Relaxed point defects in NaCu2Ta4O12 (Immm)

Each is one defect in a periodic cell, named by the atoms that it adds and removes. Nearby atoms may have rearranged, and its site needn't be the most stable one. Unless it was free, the lattice is the bulk crystal's, which may come from another functional.

One O vacancy (Cu8Na4O47Ta16, net moment 2 μB), relaxed in r2SCAN:
75
Lattice="-7.5773 0 -7.5425 0 -7.6257 7.5425 -15.1547 -15.2514 15.085" pbc="T T T"
O -7.568 -1.395 -5.297
Cu -7.575 -3.816 -3.747
O -9.06 -3.816 -2.318
Ta -9.447 -5.716 -1.874
Ta -5.675 -1.925 -1.88
O -11.356 -5.212 -1.477
O -8.991 -5.456 0
Cu -3.814 -3.838 0
O -12.859 -7.63 1.422
O -9.87 -7.621 1.45
O -3.809 -5.256 1.478
Ta -9.447 -5.716 1.874
Ta -1.897 -1.906 1.88
Ta -5.576 -5.806 2.148
O -15.139 -9.042 2.247
O -7.505 -6.212 2.17
O -1.49 -3.821 2.308
Na -11.277 -11.361 3.813
O -12.843 -9.302 3.768
O -9.882 -9.281 3.769
Cu -7.61 -7.648 3.755
O -2.263 -5.979 3.78
O -5.096 -6.079 3.854
O -13.65 -11.468 5.195
O -16.644 -11.446 5.235
O -7.562 -9.042 5.296
Ta -13.251 -13.347 5.744
Ta -13.268 -9.563 5.658
Ta -9.462 -9.526 5.656
O -11.367 -10.037 6.018
O -18.963 -12.882 6.064
O -5.281 -7.63 6.121
O -2.293 -7.621 6.092
Cu -18.914 -15.247 7.543
O -16.599 -13.106 7.543
O -13.762 -13.042 7.543
Cu -11.306 -11.406 7.543
O -9.057 -9.79 7.543
O -6.101 -9.812 7.543
Na -7.603 -7.706 7.543
Cu -3.764 -7.645 7.543
O -20.454 -15.225 8.932
O -17.446 -15.25 8.997
O -11.356 -12.837 9.019
O -3.783 -10.059 9.054
Ta -13.251 -13.347 9.341
Ta -17.039 -17.152 9.429
Ta -17.008 -13.345 9.428
Ta -5.675 -9.551 9.422
O -15.118 -13.862 9.827
O -6.045 -11.518 9.794
O -9.06 -11.442 9.86
O -12.674 -13.705 11.231
Na -18.854 -18.987 11.272
O -20.42 -16.928 11.317
O -17.459 -16.907 11.316
Cu -15.187 -15.274 11.33
O -9.84 -13.604 11.305
Cu -7.575 -11.442 11.29
O -21.2 -19.143 12.834
O -15.146 -16.646 12.84
O -7.54 -13.862 12.8
Ta -13.154 -13.431 12.937
Ta -17.052 -17.158 13.205
Ta -9.431 -13.345 13.199
O -18.937 -17.684 13.573
O -9.868 -15.25 13.631
O -12.876 -15.225 13.696
O -16.62 -17.411 15.085
O -13.674 -17.448 15.085
Na -15.188 -15.353 15.085
O -11.367 -17.663 16.609
Ta -13.268 -17.188 16.97
O -13.65 -19.094 17.433
O -15.082 -21.463 20.458
